Relaxed structures: Zr(0001) on KMgF3(110) (cubic perovskite structure)

The metal film is strained to fit the substrate, and the learned potential PET-MAD placed it. DFT then relaxed the substrate's upper half and the film's two nearest planes, with the rest of the film rigid.

The interface (36 F, 12 K, 12 Mg and 40 Zr atoms), relaxed in r2SCAN+rVV10:
100
Lattice="-5.6033 0 0 0 -15.8485 0 0 0 29.2833" pbc="T T F"
F -1.379 -13.869 5.5
F -1.379 -9.907 5.5
F -1.379 -5.945 5.5
F -1.379 -1.983 5.5
K -0.12 -11.889 6.448
K -0.12 -7.927 6.448
K -0.12 -3.965 6.448
K -0.12 -0.003 6.448
F -2.992 -11.888 6.668
F -2.992 -7.926 6.668
F -2.992 -3.963 6.668
F -2.992 -0.001 6.668
Mg -2.749 -13.869 6.76
Mg -2.749 -9.907 6.76
Mg -2.749 -5.945 6.76
Mg -2.749 -1.983 6.76
F -4.391 -13.869 7.838
F -4.391 -9.906 7.838
F -4.391 -5.944 7.838
F -4.391 -1.982 7.838
F -1.559 -13.868 8.272
F -1.559 -9.906 8.272
F -1.559 -5.944 8.272
F -1.559 -1.981 8.272
Mg 0 -13.867 9.455
K -2.802 -11.886 9.455
F 0 -11.886 9.455
Mg 0 -9.905 9.455
K -2.802 -7.924 9.455
F 0 -7.924 9.455
Mg 0 -5.943 9.455
K -2.802 -3.962 9.455
F 0 -3.962 9.455
Mg 0 -1.981 9.455
K -2.802 0 9.455
F 0 0 9.455
F -4.084 -13.874 10.73
F -4.087 -9.894 10.735
F -4.089 -5.937 10.713
F -4.088 -1.981 10.712
F -1.249 -5.905 11.005
F -1.25 -2.006 11.006
F -1.235 -13.83 11.056
F -1.235 -9.935 11.055
F -2.684 -7.879 12.099
F -2.724 -3.955 12.137
F -2.687 -0.031 12.109
Mg -2.802 -13.89 12.23
F -2.816 -11.88 12.226
Mg -2.802 -9.871 12.231
K -5.572 -7.842 12.223
Mg -2.791 -5.919 12.215
K -5.556 -3.954 12.246
Mg -2.792 -1.992 12.215
K -5.576 -0.065 12.23
K -5.504 -11.88 12.47
F -4.276 -5.865 13.445
F -4.281 -2.033 13.44
F -4.216 -14.196 13.506
F -4.197 -9.533 13.519
Zr -4.116 -14.864 15.547
Zr -4.089 -8.808 15.544
Zr -4.224 -5.578 15.561
Zr -4.234 -2.254 15.56
Zr -1.333 -3.911 16.017
Zr -1.243 -13.404 16.068
Zr -1.23 -10.25 16.072
Zr -1.302 -7.143 16.079
Zr -1.313 -0.67 16.077
Zr -4.171 -11.832 16.305
Zr -3.197 -3.906 18.331
Zr -0.21 -14.943 18.447
Zr -0.205 -8.715 18.448
Zr -3.211 -7.034 18.361
Zr -3.215 -0.78 18.36
Zr -3.07 -13.576 18.457
Zr -3.068 -10.089 18.459
Zr -0.322 -5.465 18.47
Zr -0.325 -2.343 18.468
Zr -0.48 -11.831 18.601
Zr -4.124 -14.992 21.11
Zr -1.322 -13.407 21.11
Zr -4.124 -11.822 21.11
Zr -1.322 -10.237 21.11
Zr -4.124 -8.652 21.11
Zr -1.322 -7.067 21.11
Zr -4.124 -5.482 21.11
Zr -1.322 -3.897 21.11
Zr -4.124 -2.313 21.11
Zr -1.322 -0.728 21.11
Zr -0.388 -14.992 23.679
Zr -3.19 -13.407 23.679
Zr -0.388 -11.822 23.679
Zr -3.19 -10.237 23.679
Zr -0.388 -8.652 23.679
Zr -3.19 -7.067 23.679
Zr -0.388 -5.482 23.679
Zr -3.19 -3.898 23.679
Zr -0.388 -2.313 23.679
Zr -3.19 -0.728 23.679

The strained film alone (40 Zr atoms), relaxed in r2SCAN+rVV10:
40
Lattice="-5.6033 0 0 0 -15.8485 0 0 0 29.2833" pbc="T T F"
Zr -4.035 -8.654 15.94
Zr -1.227 -3.901 15.948
Zr -4.029 -14.995 15.961
Zr -1.241 -13.409 15.969
Zr -4.054 -11.816 16.018
Zr -1.239 -10.234 15.969
Zr -1.24 -7.07 16.011
Zr -4.042 -5.48 15.998
Zr -4.051 -2.316 15.996
Zr -1.261 -0.734 16.012
Zr -0.211 -14.981 18.427
Zr -3.027 -13.422 18.43
Zr -0.259 -11.823 18.442
Zr -3.022 -10.216 18.431
Zr -0.204 -8.665 18.425
Zr -3.042 -7.076 18.445
Zr -0.228 -5.465 18.432
Zr -3.001 -3.897 18.421
Zr -0.232 -2.329 18.432
Zr -3.046 -0.714 18.45
Zr -4.124 -14.992 21.11
Zr -1.322 -13.407 21.11
Zr -4.124 -11.822 21.11
Zr -1.322 -10.237 21.11
Zr -4.124 -8.652 21.11
Zr -1.322 -7.067 21.11
Zr -4.124 -5.482 21.11
Zr -1.322 -3.897 21.11
Zr -4.124 -2.313 21.11
Zr -1.322 -0.728 21.11
Zr -0.388 -14.992 23.679
Zr -3.19 -13.407 23.679
Zr -0.388 -11.822 23.679
Zr -3.19 -10.237 23.679
Zr -0.388 -8.652 23.679
Zr -3.19 -7.067 23.679
Zr -0.388 -5.482 23.679
Zr -3.19 -3.898 23.679
Zr -0.388 -2.313 23.679
Zr -3.19 -0.728 23.679

The substrate's slab alone (36 F, 12 K and 12 Mg atoms), relaxed in r2SCAN+rVV10:
60
Lattice="-5.6033 0 0 0 -15.8485 0 0 0 29.2833" pbc="T T F"
F -1.379 -13.869 5.5
F -1.379 -9.907 5.5
F -1.379 -5.945 5.5
F -1.379 -1.983 5.5
K -0.12 -11.889 6.448
K -0.12 -7.927 6.448
K -0.12 -3.965 6.448
K -0.12 -0.003 6.448
F -2.992 -11.888 6.668
F -2.992 -7.926 6.668
F -2.992 -3.963 6.668
F -2.992 -0.001 6.668
Mg -2.749 -13.869 6.76
Mg -2.749 -9.907 6.76
Mg -2.749 -5.945 6.76
Mg -2.749 -1.983 6.76
F -4.391 -13.869 7.838
F -4.391 -9.906 7.838
F -4.391 -5.944 7.838
F -4.391 -1.982 7.838
F -1.559 -13.868 8.272
F -1.559 -9.906 8.272
F -1.559 -5.944 8.272
F -1.559 -1.981 8.272
Mg 0 -13.867 9.455
K -2.802 -11.886 9.455
F 0 -11.886 9.455
Mg 0 -9.905 9.455
K -2.802 -7.924 9.455
F 0 -7.924 9.455
Mg 0 -5.943 9.455
K -2.802 -3.962 9.455
F 0 -3.962 9.455
Mg 0 -1.981 9.455
K -2.802 0 9.455
F 0 0 9.455
F -4.044 -13.868 10.638
F -4.044 -9.906 10.638
F -4.044 -5.944 10.638
F -4.044 -1.981 10.638
F -1.213 -13.868 11.072
F -1.213 -9.906 11.072
F -1.213 -5.944 11.072
F -1.213 -1.982 11.072
Mg -2.856 -13.869 12.15
F -2.613 -11.887 12.241
Mg -2.856 -9.906 12.15
F -2.613 -7.925 12.241
Mg -2.856 -5.944 12.15
F -2.613 -3.963 12.241
Mg -2.856 -1.982 12.15
F -2.613 -0.001 12.241
K -5.484 -11.888 12.458
K -5.484 -7.926 12.458
K -5.484 -3.964 12.458
K -5.484 -0.002 12.458
F -4.225 -13.869 13.409
F -4.225 -9.907 13.409
F -4.225 -5.945 13.409
F -4.225 -1.983 13.409

The strained film alone (40 Zr atoms), relaxed in r2SCAN+rVV10:
40
Lattice="-5.6033 0 0 0 -15.8485 0 0 0 29.2833" pbc="T T F"
Zr -3.842 -14.796 15.689
Zr -1.041 -13.211 15.689
Zr -3.842 -11.626 15.689
Zr -1.041 -10.041 15.689
Zr -3.842 -8.456 15.689
Zr -1.041 -6.871 15.689
Zr -3.842 -5.287 15.689
Zr -1.041 -3.702 15.689
Zr -3.842 -2.117 15.689
Zr -1.041 -0.532 15.689
Zr -0.042 -14.796 18.136
Zr -2.844 -13.211 18.136
Zr -0.042 -11.626 18.136
Zr -2.844 -10.041 18.136
Zr -0.042 -8.456 18.136
Zr -2.844 -6.872 18.136
Zr -0.042 -5.287 18.136
Zr -2.844 -3.702 18.136
Zr -0.042 -2.117 18.136
Zr -2.844 -0.532 18.136
Zr -3.87 -14.796 20.815
Zr -1.069 -13.211 20.815
Zr -3.87 -11.626 20.815
Zr -1.069 -10.041 20.815
Zr -3.87 -8.457 20.815
Zr -1.069 -6.872 20.815
Zr -3.87 -5.287 20.815
Zr -1.069 -3.702 20.815
Zr -3.87 -2.117 20.815
Zr -1.069 -0.532 20.815
Zr -0.135 -14.796 23.384
Zr -2.937 -13.211 23.384
Zr -0.135 -11.626 23.384
Zr -2.937 -10.041 23.384
Zr -0.135 -8.457 23.384
Zr -2.937 -6.872 23.384
Zr -0.135 -5.287 23.384
Zr -2.937 -3.702 23.384
Zr -0.135 -2.117 23.384
Zr -2.937 -0.532 23.384
